Relaxed structures from a DFT study of Nb2Al (P42/mnm)

They can include metastable forms and reference structures, such as a clean host or a free molecule. Learned potentials proposed many of the starting structures, and made any amorphous part.

A crystal (Nb2Al), relaxed in rev-vdW-DF2:
{"group": "P4_2/mnm", "cell": {"a": 9.944, "c": 5.161}, "sites": [["Al", "2a", 0, 0, 0], ["Al", "8i", 0.0669, 0.7385, 0], ["Nb", "4f", 0.104, 0.896, 0.5], ["Nb", "8i", 0.0352, 0.6276, 0.5], ["Nb", "8j", 0.1815, 0.1815, 0.2528]]}
